Relaxed structures: amorphous SiO2/HfO2 with an oxide layer of 75% Cs and 25% Sm

Each slab has the added oxide between SiO2 below and HfO2 above. Learned potentials melted, quenched and relaxed it. DFT then relaxed only its middle, for up to 12 steps.

A slab (Cs6Hf24O102Si24Sm2), relaxed in r2SCAN:
158
Lattice="10.5 0 0 0 10.5 0 0 0 30" pbc="T T F"
O 5.676 0.878 5.066
O 5.989 3.707 5.198
O 4.788 8.552 5.281
O 7.83 5.786 5.473
O 5.156 6.067 5.828
Si 5.959 2.256 5.948
O -0.001 6.681 5.92
Si 5.198 10.013 5.885
Si 6.423 5.077 5.974
O 2.629 6.923 5.96
Si 4.192 7.309 6.188
O 2.158 2.069 6.342
O 1.403 4.589 6.337
Si 8.938 6.659 6.328
O 8.448 8.192 6.321
O 8.978 0.225 6.556
O 7.445 2.252 6.571
O 3.774 10.405 6.554
Si 1.363 6.176 6.66
O 10.113 2.678 6.864
O 6.44 9.789 6.906
O 4.737 2.256 7.048
Si 1.163 3.161 7.024
Si 3.377 1.341 7.138
Si 8.029 9.513 7.114
Si 8.837 1.728 7.168
O 6.666 4.734 7.568
O 8.926 6.031 7.838
O 4.245 7.67 7.785
O 1.363 6.406 8.288
O 6.693 7.176 8.409
Cs 1.004 9.299 8.417
Si 7.486 5.762 8.522
O 2.813 1.052 8.635
O 1.645 3.34 8.579
O 8.263 9.516 8.724
O 8.643 1.626 8.776
Si 5.213 7.354 9.026
Si 2.1 2.184 9.63
Si 8.434 0.274 9.75
O 4.753 6.034 9.855
O 7.685 5.21 9.979
Si 1.217 6.348 9.963
O 5.184 8.619 10.082
Cs 5.763 3.09 10.158
O 10.426 7.184 10.298
O 0.942 1.405 10.36
O 9.712 10.204 10.54
O 2.547 7.102 10.562
O 1.191 4.895 10.716
O 2.959 2.924 10.75
O 7.365 0.73 10.861
Si 3.859 6.386 11.212
Si 0.061 0.688 11.527
Sm 8.755 6.421 11.516
O 7.279 7.968 11.476
Si 5.776 8.432 11.649
Si 2.206 4.053 11.755
O 3.473 5.064 12.021
O 9.49 1.753 12.09
O 4.744 7.275 12.207
Si 7.865 1.473 12.327
O 0.912 10.298 12.508
O 7.087 2.775 12.658
O 5.655 9.599 12.785
O 1.571 3.469 13.036
O 7.876 0.286 13.44
O 8.703 6.163 13.718
O 10.046 8.407 13.886
Si 0.732 9.597 14.035
Si 6.744 9.792 14.018
O 7.404 8.364 14.412
O 2.13 9.019 14.437
Si 8.823 7.548 14.518
Cs 9.729 3.43 14.645
Cs 3.254 1.283 14.788
O 0.138 0.316 14.912
O 6.085 10.439 15.349
Cs 2.034 6.538 15.541
Cs 6.437 5.343 16.096
O 9.026 7.135 16.092
Sm 10.236 0.628 17.013
O 0.89 2.555 17.087
O 0.483 8.631 17.063
O 8.379 9.443 17.149
Hf 6.686 0.404 17.201
O 8.161 1.818 17.313
Si 9.415 8.167 17.326
O 5.257 1.748 17.652
O 5.815 6.679 18.599
O 5.912 9.651 18.645
O 2.923 4.298 18.747
O 9.741 4.465 18.744
O 9.69 7.307 18.7
O 2.77 7.012 18.771
Hf 1.081 3.253 18.877
O 6.353 3.931 18.933
O 2.867 9.514 18.889
O 10.232 9.934 18.951
Hf 8.252 3.063 19.099
Hf 1.105 8.353 19.13
Hf 4.461 2.881 19.165
Hf 4.499 8.012 19.196
O 2.493 1.869 19.475
O 10.094 2.031 19.628
O 7.707 1.291 19.95
Hf 6.235 5.572 20.31
O 4.79 1.357 20.436
Hf 2.738 5.598 20.395
Hf 9.645 5.786 20.366
Hf 2.968 0.226 20.451
Hf 9.58 0.293 20.513
O 0.962 6.839 20.533
Hf 6.319 10.463 20.476
O 7.894 6.6 20.574
O 4.491 6.727 20.749
O 4.508 4.166 20.846
O 1.116 4.272 20.821
O 8.157 4.082 20.87
O 4.566 9.336 20.902
O 1.123 9.69 20.908
O 8.061 9.491 20.953
O 2.812 0.118 22.554
O 6.312 0.122 22.555
O 9.805 0.123 22.555
O 2.813 5.368 22.553
O 6.31 5.371 22.553
O 9.804 5.372 22.554
O 2.817 2.842 22.745
O 2.817 8.093 22.747
O 6.317 2.845 22.751
O 9.816 2.847 22.751
O 6.317 8.096 22.751
O 9.815 8.097 22.751
Hf 1.067 3.959 23.038
Hf 4.566 3.96 23.038
Hf 8.065 3.962 23.04
Hf 1.067 9.209 23.038
Hf 4.568 9.21 23.039
Hf 8.065 9.213 23.042
Hf 2.817 1.373 24.138
Hf 6.316 1.375 24.141
Hf 9.815 1.376 24.14
Hf 2.817 6.622 24.136
Hf 6.317 6.623 24.14
Hf 9.815 6.626 24.139
O 1.063 0.08 24.508
O 4.567 0.08 24.51
O 8.062 0.083 24.515
O 1.063 5.33 24.506
O 4.566 5.329 24.509
O 8.061 5.332 24.512
O 1.069 2.521 24.564
O 4.564 2.522 24.565
O 8.067 2.525 24.566
O 1.069 7.771 24.563
O 4.566 7.771 24.565
O 8.068 7.774 24.567

A slab (Cs6Hf24O102Si24Sm2), relaxed in r2SCAN:
158
Lattice="10.5 0 0 0 10.5 0 0 0 30" pbc="T T F"
O 1.223 1.496 5.212
O 0.797 4.043 5.204
O 8.543 4.627 5.18
O 10.306 6.548 5.202
O 5.775 4.204 5.441
O 3.434 2.932 5.496
O 0.224 9.252 5.54
Si 10.056 5 5.685
Si 1.808 2.898 5.82
Si 1.114 0.074 5.993
Si 7.151 4.893 6.004
O 6.842 6.506 6.037
O 2.092 7.518 6.033
O 2.669 10.062 6.046
Si 0.482 7.724 6.085
O 4.549 8.046 6.342
Si 4.738 3.371 6.399
Si 3.081 8.616 6.68
Si 5.918 7.465 6.973
O 5.706 2.26 7.169
O 10.038 4.964 7.316
O 0.391 0.531 7.361
O 8.363 1.619 7.546
O 1.788 3.089 7.458
O 7.397 4.171 7.451
O 6.677 8.809 7.455
O 4.088 4.281 7.595
O 0.072 7.45 7.66
Si 7.131 2.637 7.936
Si 9.507 0.617 8.168
O 2.691 8.867 8.246
Si 2.647 4.184 8.33
O 1.87 5.605 8.32
Si 0.286 5.98 8.341
O 5.611 6.534 8.266
O 8.942 9.605 8.273
Si 7.537 9.067 8.801
Cs 3.572 1.366 9.109
O 7.732 7.566 9.383
O 6.859 2.424 9.472
O 9.934 1.218 9.603
Si 6.64 6.369 9.575
O 10.419 5.431 9.81
O 2.288 3.847 9.913
O 7.536 5.051 9.907
Si 2.954 8.784 9.863
O 4.456 9.405 10.061
O 6.928 9.883 10.06
O 1.885 9.887 10.4
Si 0.915 4.489 10.731
O 2.731 7.404 10.652
O 5.884 6.294 11.026
Si 6.854 2.25 11.081
Si 5.619 10.019 11.059
Si 9.928 1.679 11.153
O 5.667 1.145 11.283
O 0.169 3.139 11.259
Si 7.04 5.126 11.544
O 8.351 1.804 11.59
O 6.342 3.615 11.744
O 1.378 5.524 11.869
O 0.238 0.547 12.031
Si 1.409 9.882 11.982
Si 1.959 7.046 12.103
O 0.897 8.335 12.225
O 5.33 9.434 12.502
O 8.03 5.485 12.662
O 2.738 10.18 12.832
O 2.871 6.961 13.368
Cs 3.718 3.608 13.509
Si 4.207 9.958 13.681
Cs 8.779 7.995 14.017
O 4.577 0.801 14.383
O 4.125 8.744 14.692
Cs 8.023 3.098 14.834
Si 3.272 7.364 14.989
O 4.259 6.236 15.477
O 5.375 3.187 15.827
O 1.97 7.755 15.803
O 1.842 4.286 15.891
O 10.04 9.457 16.131
Cs 1.594 1.004 16.224
O 9.959 6.355 16.152
O 7.455 0.57 16.429
Sm 5.281 1.045 16.669
Sm 3.885 4.38 16.81
O 9.907 2.989 16.918
Cs 6.932 6.432 16.913
Hf 0.344 4.796 17.011
Hf 0.44 7.929 17.184
Hf 8.842 10.267 17.524
O 3.587 2.252 17.782
O 4.567 9.856 18.043
O 8.938 8.268 18.189
O 0.982 6.324 18.427
O 8.75 4.662 18.502
O 1.212 9.225 18.506
O 10.101 0.852 18.699
Hf 9.741 2.827 18.924
O 0.985 3.896 18.878
O 4.5 4.446 18.921
O 7.656 10.195 19.191
Hf 3.581 2.6 19.674
O 4.179 7.357 19.666
O 7.984 2.425 19.872
O 6.843 6.657 19.906
Hf 4.424 9.286 19.853
O 5.153 1.359 20.03
O 1.981 1.537 20.053
Hf 8.235 8.233 20.081
Hf 0.98 10.307 20.134
Hf 8.027 5.047 20.311
Hf 0.814 5.397 20.256
Hf 4.721 5.656 20.427
O 9.495 6.605 20.458
Hf 7.008 0.911 20.57
O 2.788 4.518 20.815
O 2.671 9.433 20.849
O 9.855 4.053 20.854
O 6.213 4.297 20.938
O 6.253 9.286 20.89
O 9.725 9.409 20.882
O 0.945 0.224 22.512
O 4.451 0.221 22.507
O 7.956 0.221 22.507
O 0.954 5.477 22.521
O 4.46 5.476 22.513
O 7.955 5.474 22.516
O 4.455 2.948 22.698
O 7.954 2.946 22.707
O 0.952 2.95 22.71
O 0.95 8.196 22.713
O 4.451 8.196 22.706
O 7.954 8.193 22.709
Hf 2.705 4.066 22.997
Hf 6.205 4.065 22.995
Hf 9.702 4.066 23.003
Hf 2.701 9.313 22.996
Hf 6.203 9.31 22.99
Hf 9.701 9.313 22.997
Hf 0.951 1.478 24.097
Hf 4.453 1.478 24.089
Hf 7.952 1.474 24.093
Hf 0.952 6.729 24.107
Hf 4.454 6.727 24.1
Hf 7.952 6.726 24.103
O 2.7 0.186 24.464
O 6.204 0.182 24.459
O 9.698 0.183 24.47
O 2.706 2.626 24.519
O 6.2 2.624 24.52
O 9.7 2.625 24.527
O 2.711 5.435 24.471
O 6.204 5.432 24.473
O 9.702 5.434 24.478
O 2.702 7.878 24.527
O 6.202 7.875 24.523
O 9.7 7.877 24.531

A slab (Cs6Hf24O102Si24Sm2), relaxed in r2SCAN:
158
Lattice="10.5 0 0 0 10.5 0 0 0 30" pbc="T T F"
O 4.267 8.167 5.216
O 4.216 2.88 5.344
O 5.078 5.465 5.269
O 3.462 0.288 5.459
O 1.594 2.156 5.738
O 9.48 2.924 5.656
O 6.843 3.628 5.708
Si 5.203 6.975 5.895
O 1.657 8.867 5.855
Si 3.172 1.799 6.015
Si 5.261 3.991 5.969
O 6.788 7.422 5.997
Si 3.259 9.254 5.966
O 10.28 0.239 6.091
O 8.656 5.58 6.178
O 9.494 8.159 6.227
Si 0.085 1.847 6.287
Si 8.335 3.964 6.283
Si 0.212 9.227 6.578
Si 8.275 7.118 6.659
O 4.516 6.729 7.335
O 3.715 9.208 7.536
O 3.427 1.845 7.626
O 4.916 3.97 7.581
O 0.013 2.103 7.889
O 8.313 3.641 7.863
O 0.502 9.185 8.197
O 8.092 7.309 8.279
Si 3.869 7.798 8.334
Si 4.4 2.756 8.555
Si 9.313 2.744 8.757
O 2.362 7.375 8.762
O 5.733 1.923 8.95
Si 1.063 8.15 9.311
O 8.386 1.589 9.438
O 10.335 7.143 9.643
O 4.805 7.932 9.667
Si 8.712 7.178 9.753
O 3.575 3.206 9.853
O 9.981 3.669 9.921
Si 6.902 1.957 10.01
O 6.973 3.477 10.517
O 8.063 5.887 10.477
O 8.299 8.505 10.627
O 1.621 8.896 10.652
O 5.508 5.68 10.906
O 6.511 0.84 11.095
Si 5.007 7.198 11.111
Si 6.921 4.937 11.166
Si 3.156 3.018 11.449
Si 0.032 3.99 11.424
O 1.511 3.371 11.544
O 3.175 1.378 11.756
O 10.482 5.558 11.836
O 3.546 7.299 11.835
Si 2.321 8.357 12.044
O 6.188 7.858 12.057
Si 7.74 8.385 12.155
Cs 0.054 0.494 12.355
O 9.521 3.217 12.469
O 4.042 3.786 12.464
Si 6.61 0.66 12.683
O 7.302 4.661 12.72
O 8.885 7.503 12.928
O 1.067 7.73 12.856
O 2.913 9.587 12.888
O 7.584 9.833 12.916
Si 10.331 6.645 13.054
Si 3.5 0.622 13.167
O 7.387 1.946 13.273
O 5.158 0.433 13.359
Si 8.155 3.412 13.379
O 2.755 1.198 14.439
O 0.044 5.968 14.457
Cs 2.835 4.656 14.773
O 8.386 3.687 14.905
Cs 5.628 8.538 15.815
Cs 1.552 8.339 16.192
Sm 9.808 4.804 16.26
Cs 6.174 5.056 16.305
Cs 6.559 1.499 16.366
Sm 2.385 1.52 16.772
O 3.83 6.589 16.819
O 0.086 2.838 16.984
O 3.936 2.985 17.103
O 8.832 6.543 17.082
O 3.754 10.229 17.08
O 7.897 4.003 18.445
O 0.3 0.925 18.689
O 10.35 4.917 18.722
Hf 3.841 6.517 18.733
O 0.064 8.352 18.738
O 8.226 1.152 18.795
O 5.374 1.286 18.827
Hf 9.61 2.81 18.78
O 2.678 4.736 18.841
O 2.726 8.316 18.826
O 8.036 8.537 18.827
O 2.881 1.34 18.977
Hf 9.315 6.744 18.963
O 5.304 5.059 19.126
O 5.271 8.025 19.056
Hf 4.1 10.021 19.068
Hf 4.128 3.108 19.156
Hf 9.456 10.016 19.311
Hf 6.967 4.489 20.198
Hf 6.768 1.278 20.311
O 0.379 2.962 20.35
Hf 1.368 4.815 20.33
Hf 6.758 8.406 20.337
Hf 1.498 1.221 20.409
Hf 1.473 8.234 20.386
O 7.815 6.441 20.5
O 5.619 10.05 20.549
O 5.654 3.002 20.574
O 0.258 6.571 20.57
O 8.206 2.931 20.8
O 2.86 3.035 20.835
O 2.837 6.522 20.775
O 0.314 9.977 20.785
O 2.866 10.006 20.786
O 8.114 10.029 20.864
O 1.71 1.247 22.465
O 6.96 1.244 22.466
O 1.71 4.745 22.467
O 6.957 4.746 22.467
O 1.71 8.246 22.465
O 6.96 8.242 22.465
O 4.238 1.246 22.666
O 9.49 1.243 22.665
O 4.238 4.749 22.666
O 9.488 4.741 22.666
O 4.239 8.247 22.664
O 9.488 8.244 22.663
Hf 8.377 6.493 22.95
Hf 3.127 2.997 22.95
Hf 8.377 2.992 22.951
Hf 3.126 6.498 22.951
Hf 3.127 9.995 22.95
Hf 8.378 9.994 22.95
Hf 0.466 1.242 24.053
Hf 5.713 1.245 24.053
Hf 0.464 4.741 24.053
Hf 5.712 4.746 24.054
Hf 0.463 8.242 24.052
Hf 5.715 8.245 24.052
O 1.761 2.993 24.423
O 7.008 2.994 24.422
O 1.761 6.496 24.424
O 7.012 6.497 24.425
O 1.761 9.994 24.423
O 7.01 9.997 24.422
O 4.567 2.998 24.478
O 9.82 2.991 24.478
O 4.57 6.498 24.477
O 9.821 6.492 24.475
O 4.569 9.995 24.477
O 9.82 9.992 24.477

A slab (Cs6Hf24O102Si24Sm2), relaxed in r2SCAN:
158
Lattice="10.5 0 0 0 10.5 0 0 0 30" pbc="T T F"
O 6.141 0.869 5.112
O 4.824 8.987 5.232
O 6.362 3.542 5.338
O 5.346 5.989 5.29
O 8.602 1.873 5.398
O 3.577 0.885 5.732
Si 7.016 2.098 5.738
Si 4.957 0.007 5.84
O 0.947 1.643 5.872
O 10.083 3.88 5.861
O 9.335 6.486 5.923
Si 5.143 7.518 5.9
O 1.465 5.712 5.966
Si 9.977 2.309 6.207
Si 5.979 4.816 6.268
Si 10.425 5.354 6.418
O 6.708 7.78 6.38
O 1.809 9.721 6.524
Si 2.174 0.802 6.552
Si 7.979 6.825 6.798
O 3.753 7.246 6.763
O 7.331 5.355 6.987
Si 2.366 6.455 7.117
O 6.782 2.084 7.351
O 5.356 10.391 7.437
O 5.014 4.557 7.548
O 1.222 7.476 7.662
O 9.706 1.882 7.754
Si 1.21 9.049 7.872
O 10.347 5.186 8.033
O 2.41 1.189 8.149
O 8.545 7.534 8.118
O 10.334 9.829 8.147
Si 6.513 0.741 8.208
O 2.702 5.34 8.244
O 7.905 10.429 8.227
Si 9.359 0.531 8.588
Si 4.13 4.897 8.865
O 2.089 9.394 9.208
O 4.901 6.251 9.458
Si 2.411 0.453 9.58
Si 10.171 5.026 9.623
O 6.017 0.952 9.7
Si 8.483 7.348 9.733
O 4.96 8.935 9.835
O 8.781 5.789 9.984
O 3.944 3.902 10.109
O 9.336 0.765 10.201
O 1.31 1.325 10.329
Cs 6.955 3.618 10.269
O 0.888 5.818 10.296
O 9.968 3.627 10.417
Si 5.401 7.479 10.371
O 7.031 7.603 10.374
O 3.663 0.515 10.554
O 9.553 8.219 10.565
Si 5.138 10.384 10.594
Si 0.095 0.88 11.256
Si 3.744 4.08 11.809
Si 1.209 5.806 11.883
O 5.003 7.356 11.938
O 0.498 9.931 11.88
O 2.74 5.382 12.017
Si 10.25 8.483 12.041
O 5.777 10.285 12.021
Si 9.783 3.501 12.111
O 5.179 4.753 12.301
O 10.378 1.983 12.397
O 0.901 7.342 12.367
O 3.448 2.771 12.58
O 8.342 3.577 12.695
O 0.276 4.716 12.661
Si 5.341 6.159 13.133
Sm 6.987 8.68 13.11
O 9.221 8.609 13.229
O 6.862 6.478 13.5
Cs 3.102 9.402 13.632
Cs 5.943 2.065 13.984
O 4.375 6.409 14.358
O 6.043 9.35 14.868
Cs 8.581 4.907 15.568
Cs 2.52 4.588 15.919
Sm 5.285 7.665 16.217
Cs 9.095 9.202 16.276
O 7.155 6.853 16.914
O 3.337 7.018 16.965
O 5.311 8.167 18.613
O 1.744 0.375 18.701
O 5.245 0.39 18.69
O 8.741 0.352 18.669
O 1.754 2.825 18.718
O 8.744 2.807 18.729
O 1.619 5.575 18.682
O 8.891 5.572 18.693
O 5.228 5.655 18.699
O 5.241 2.845 18.752
O 1.591 8.094 18.826
O 8.865 8.083 18.808
Hf 3.408 6.814 18.91
Hf 7.051 6.762 18.919
Hf 0.002 1.527 19.163
Hf 3.504 1.527 19.178
Hf 6.98 1.544 19.175
Hf 0.005 6.763 19.267
Hf 1.751 4.204 20.247
Hf 8.754 4.2 20.242
Hf 5.231 4.274 20.216
Hf 5.255 9.402 20.215
Hf 1.753 9.449 20.267
Hf 8.729 9.438 20.279
O 3.45 5.301 20.425
O 7.032 5.289 20.413
O 3.51 0.089 20.539
O 6.991 0.09 20.534
O 10.484 0.086 20.536
O 3.519 8.088 20.637
O 0.001 2.786 20.712
O 3.478 2.793 20.727
O 7.012 2.793 20.728
O 0.005 5.313 20.662
O 6.99 8.067 20.66
O 10.48 8.082 20.804
O 1.746 3.959 22.402
O 5.24 3.962 22.4
O 8.748 3.958 22.399
O 1.745 9.208 22.397
O 5.24 9.211 22.397
O 8.748 9.209 22.394
O 1.749 1.432 22.591
O 5.248 1.436 22.591
O 8.749 1.434 22.592
O 1.75 6.681 22.593
O 5.247 6.685 22.591
O 8.75 6.683 22.586
Hf 0 2.55 22.884
Hf 3.497 2.553 22.884
Hf 6.999 2.551 22.883
Hf 0 7.8 22.879
Hf 3.498 7.802 22.883
Hf 7 7.8 22.878
Hf 1.749 5.215 23.986
Hf 5.248 5.218 23.983
Hf 8.75 5.217 23.979
Hf 1.748 10.464 23.981
Hf 5.247 10.467 23.981
Hf 8.749 10.463 23.98
O 6.998 9.174 24.346
O 10.498 9.172 24.349
O -0.001 1.113 24.411
O 3.499 1.117 24.41
O 6.998 1.115 24.409
O 3.497 3.925 24.356
O 6.997 3.926 24.351
O 10.499 3.923 24.354
O 3.501 6.368 24.413
O 7.001 6.366 24.406
O 10.497 6.366 24.408
O 3.496 9.175 24.352

A slab (Cs6Hf24O102Si24Sm2), relaxed in r2SCAN:
158
Lattice="10.5 0 0 0 10.5 0 0 0 30" pbc="T T F"
O 1.266 4.502 5.238
O 0.423 7.21 5.347
O 9.204 5.132 5.415
O 2.024 1.841 5.564
O 6.231 4.824 5.603
O 1.295 9.807 5.632
O 7.524 7.031 5.672
Si 0.225 5.643 5.803
O 9.134 9.117 5.787
O 6.347 9.361 5.753
O 3.734 3.728 5.947
Si 7.704 5.474 6.01
Si 2.143 3.384 6.067
Si 0.193 8.676 6.072
Si 7.675 8.526 6.234
O 3.873 10.435 6.155
Si 2.305 0.413 6.297
Si 4.957 4.532 6.632
Si 5.14 9.681 6.829
O 4.251 5.845 7.27
O 0.579 5.734 7.397
O 1.551 3.405 7.609
O 7.866 5.01 7.558
O 4.654 8.32 7.568
O 0.396 8.59 7.663
O 5.615 3.677 7.849
O 2.048 0.667 7.881
O 7.579 8.41 7.859
O 5.914 10.472 8.03
O 7.849 2.363 8.298
Si 7.139 3.821 8.378
Si 4.088 7.032 8.358
Si 1.022 4.642 8.521
O 2.556 7.418 8.708
Si 7.001 9.549 8.853
Si 1.189 8.236 9.011
O 8.221 0.066 9.339
O 10.282 4.019 9.351
Si 2.394 0.391 9.459
O 2.323 4.896 9.473
O 5.124 6.745 9.512
Si 7.675 1.549 9.784
O 6.766 4.644 9.897
O 1.554 9.553 9.856
O 0.317 7.246 10.01
O 3.897 0.149 10.084
O 6.186 9.082 10.114
O 1.65 1.623 10.154
O 6.295 1.139 10.615
Si 5.769 5.785 10.634
O 8.515 2.582 10.74
Si 9.716 3.724 10.842
Si 5.315 10.276 10.857
Si 2.814 4.818 11.031
O 4.377 5.168 11.269
O 9.565 5.23 11.434
Si 0.196 6.47 11.505
Si 1.647 2.218 11.657
O 2.78 3.353 11.69
O 1.703 5.756 11.747
O 6.341 6.775 11.802
O 0.211 2.945 11.851
Cs 9.777 10.081 11.9
O 5.123 9.359 12.2
O 1.852 1.07 12.719
O 10.448 7.436 12.699
Si 6.252 8.176 12.794
O 7.599 8.903 13.091
Cs 2.745 8.007 13.277
O 4.81 1.319 13.626
O 5.512 7.6 14.162
Hf 3.112 1.209 14.311
Cs 5.324 4.515 14.745
O 2.733 3.106 14.916
O 1.993 10.018 15.103
Cs 9.647 8.61 15.273
Cs 6.83 0.675 15.473
Cs 10.037 4.514 15.824
Si 5.45 7.961 15.815
O 4.684 9.393 15.989
O 6.948 7.979 16.411
O 3.524 1.286 16.484
Si 2.801 2.829 16.537
O 4.453 6.888 16.503
Hf 2.839 9.825 16.809
O 1.274 2.819 17.028
O 3.981 3.607 17.288
O 2.404 8.216 18.066
O 1.767 0.301 18.166
O 9.831 8.54 18.351
O 9.42 3.277 18.512
O 9.74 5.929 18.45
Sm 7.863 7.299 18.456
O 6.172 0.831 18.554
O 9.401 0.76 18.585
O 6.337 3.381 18.561
O 5.95 6.048 18.576
Hf 4.123 6.889 18.591
O 2.409 5.719 18.666
Hf 0.653 2.012 18.858
Hf 4.603 2.308 18.858
Hf 0.77 7.209 18.992
Hf 7.861 2.117 19.134
O 2.624 2.554 19.265
O 4.692 8.742 19.354
O 7.708 8.899 19.955
Hf 9.588 9.842 20.038
Hf 9.542 4.689 20.127
Sm 2.557 9.874 20.07
Hf 6.059 10.051 20.142
Hf 2.54 4.423 20.235
Hf 6.176 4.798 20.153
O 0.685 3.504 20.328
O 4.506 3.608 20.363
O 0.729 8.605 20.419
O 4.411 0.812 20.523
O 7.856 6.068 20.533
O 0.664 0.767 20.576
O 7.852 3.529 20.561
O 0.749 5.989 20.636
O 4.237 6.098 20.554
O 7.783 0.812 20.669
O 2.542 4.905 22.268
O 6.045 4.896 22.271
O 9.542 4.9 22.268
O 6.043 10.147 22.273
O 2.537 10.151 22.268
O 9.534 10.15 22.271
O 2.542 2.175 22.469
O 6.043 2.172 22.476
O 9.54 2.175 22.472
O 2.54 7.427 22.454
O 6.039 7.421 22.461
O 9.537 7.425 22.458
Hf 0.789 6.31 22.746
Hf 0.789 1.061 22.757
Hf 4.29 1.061 22.764
Hf 7.791 1.058 22.765
Hf 4.288 6.308 22.752
Hf 7.789 6.306 22.752
Hf 2.538 8.891 23.847
Hf 2.542 3.646 23.854
Hf 6.044 3.643 23.858
Hf 9.544 3.646 23.856
Hf 6.04 8.888 23.852
Hf 9.538 8.889 23.85
O 0.791 4.935 24.219
O 4.289 4.934 24.223
O 7.794 4.933 24.226
O 0.785 10.18 24.222
O 4.285 10.179 24.226
O 7.788 10.177 24.231
O 0.793 2.495 24.285
O 4.292 2.494 24.29
O 7.793 2.493 24.293
O 0.79 7.739 24.273
O 4.287 7.739 24.277
O 7.789 7.737 24.278

A slab (Cs6Hf24O102Si24Sm2), relaxed in r2SCAN:
158
Lattice="10.5 0 0 0 10.5 0 0 0 30" pbc="T T F"
O 4.432 2.27 5.051
O 1.666 3.479 5.168
O 6.175 0.134 5.337
O 9.395 3.806 5.396
O 7.003 2.709 5.469
O 8.606 9.774 5.72
Si 5.783 1.675 5.778
Si 3.135 2.977 5.784
O 7.207 5.324 6.011
O 6.801 7.912 5.993
O 0.163 8.031 6.043
Si 0.353 3.848 6.12
Si 7.929 3.869 6.122
Si 7.053 9.508 6.163
O 0.58 0.2 6.277
O 3.737 4.37 6.349
O 2.503 6.864 6.496
Si 10.016 9.482 6.46
O 0.433 5.36 6.736
O 2.725 1.775 6.79
Si 6.63 6.561 6.898
Si 0.928 6.899 6.949
Si 3.577 5.791 7.095
O 5.041 6.431 7.187
Si 1.262 1.297 7.28
O 0.365 2.667 7.266
O 5.627 1.62 7.413
O 8.175 3.65 7.709
O 6.676 9.743 7.736
O 9.646 9.429 8.028
O 7.392 6.573 8.343
Si 6.426 0.661 8.471
O 2.892 5.455 8.527
O 0.65 7.372 8.505
O 1.536 0.612 8.708
O 7.923 1.244 8.733
Si 8.155 2.807 9.082
Si 10.245 8.505 9.22
O 5.668 0.389 9.859
O 9.55 2.965 9.905
Si 7.945 6.669 9.861
O 2.66 3.467 10.028
Si 3.158 5.03 10.041
O 8.97 7.94 10.035
O 6.944 3.141 10.147
Si 1.769 0.038 10.174
O 8.849 5.38 10.186
O 4.711 5.339 10.308
O 0.67 9.334 10.303
O 3.27 10.002 10.486
O 6.784 6.776 10.949
Si 9.442 4.148 11.039
Si 4.587 0.333 11.064
O 1.514 1.283 11.212
O 2.329 5.769 11.22
Si 2.611 2.518 11.332
O 4.057 1.827 11.389
Si 5.523 5.928 11.612
Si 6.91 3.233 11.806
O 0.241 4.52 11.801
Cs 9.034 0.293 11.915
O 8.462 3.561 12.189
O 6.079 4.513 12.27
O 5.141 10.244 12.446
Si 1.628 4.972 12.496
O 6.52 1.9 12.579
O 2.368 3.464 12.609
O 4.816 6.739 12.723
Cs 2.663 8.366 13.249
Si 6.06 0.619 13.61
O 1.55 5.724 13.846
O 7.336 10.266 13.959
Cs 6.95 7.522 14.614
Cs 4.329 4.022 14.709
O 5.179 1.176 14.818
O 3.418 9.313 15.846
O 4.536 6.643 16.154
Cs 0.702 6.015 16.66
Si 4.141 8.146 16.692
Cs 0.144 0.601 16.835
Sm 4.505 0.566 16.943
O 5.572 8.852 17.122
O 2.731 1.651 17.45
O 2.851 4.344 17.471
O 5.873 4.179 17.778
Hf 4.409 5.448 17.863
O 3.055 7.72 17.858
Hf 2.709 2.95 18.968
O 4.813 1.958 19.165
O 5.024 6.834 19.23
O 4.278 9.822 19.232
O 8.392 9.914 19.188
O 0.802 1.973 19.291
O 8.287 4.546 19.312
O 8.337 7.279 19.343
Sm 6.437 8.625 19.255
O 1.045 9.764 19.311
O 8.127 2.076 19.382
O 0.897 7.274 19.42
Hf 6.48 3.303 19.539
O 1.159 4.427 19.65
Hf 2.674 8.582 19.669
O 3.985 4.511 19.828
Hf 9.848 3.37 19.913
Hf 9.824 8.641 19.852
Hf 4.567 0.688 20.814
Hf 8.102 5.958 20.849
Hf 1.109 0.684 20.899
Hf 8.063 0.667 20.867
Hf 0.97 5.972 20.912
O 6.326 10.112 20.931
O 6.414 4.731 20.985
Hf 4.794 5.938 20.982
O 2.817 2.046 21.118
O 2.872 7.053 21.203
O 2.777 9.975 21.225
O 6.333 2.082 21.333
O 9.802 4.813 21.325
O 9.848 10.044 21.287
O 9.834 2.063 21.42
O 6.404 7.264 21.381
O 9.844 7.31 21.426
O 1.099 0.896 23.027
O 4.601 0.9 23.027
O 8.107 0.896 23.028
O 1.098 6.146 23.028
O 4.597 6.149 23.026
O 8.107 6.148 23.028
O 1.099 3.425 23.223
O 4.596 3.427 23.22
O 8.096 3.425 23.225
O 1.095 8.674 23.227
O 4.595 8.676 23.224
O 8.093 8.674 23.226
Hf 2.847 2.313 23.511
Hf 6.345 2.315 23.512
Hf 9.847 2.311 23.511
Hf 2.844 7.564 23.512
Hf 6.343 7.563 23.514
Hf 9.845 7.561 23.514
Hf 1.098 4.898 24.612
Hf 4.596 4.899 24.611
Hf 8.099 4.898 24.612
Hf 1.096 10.149 24.613
Hf 4.596 10.149 24.612
Hf 8.096 10.148 24.613
O 2.846 0.944 24.983
O 6.348 0.943 24.982
O 9.848 0.942 24.985
O 2.848 3.752 25.037
O 6.344 3.753 25.036
O 9.848 3.752 25.035
O 2.846 6.194 24.985
O 6.347 6.192 24.983
O 9.849 6.193 24.987
O 2.847 9.004 25.038
O 6.342 9.002 25.04
O 9.844 9.002 25.037
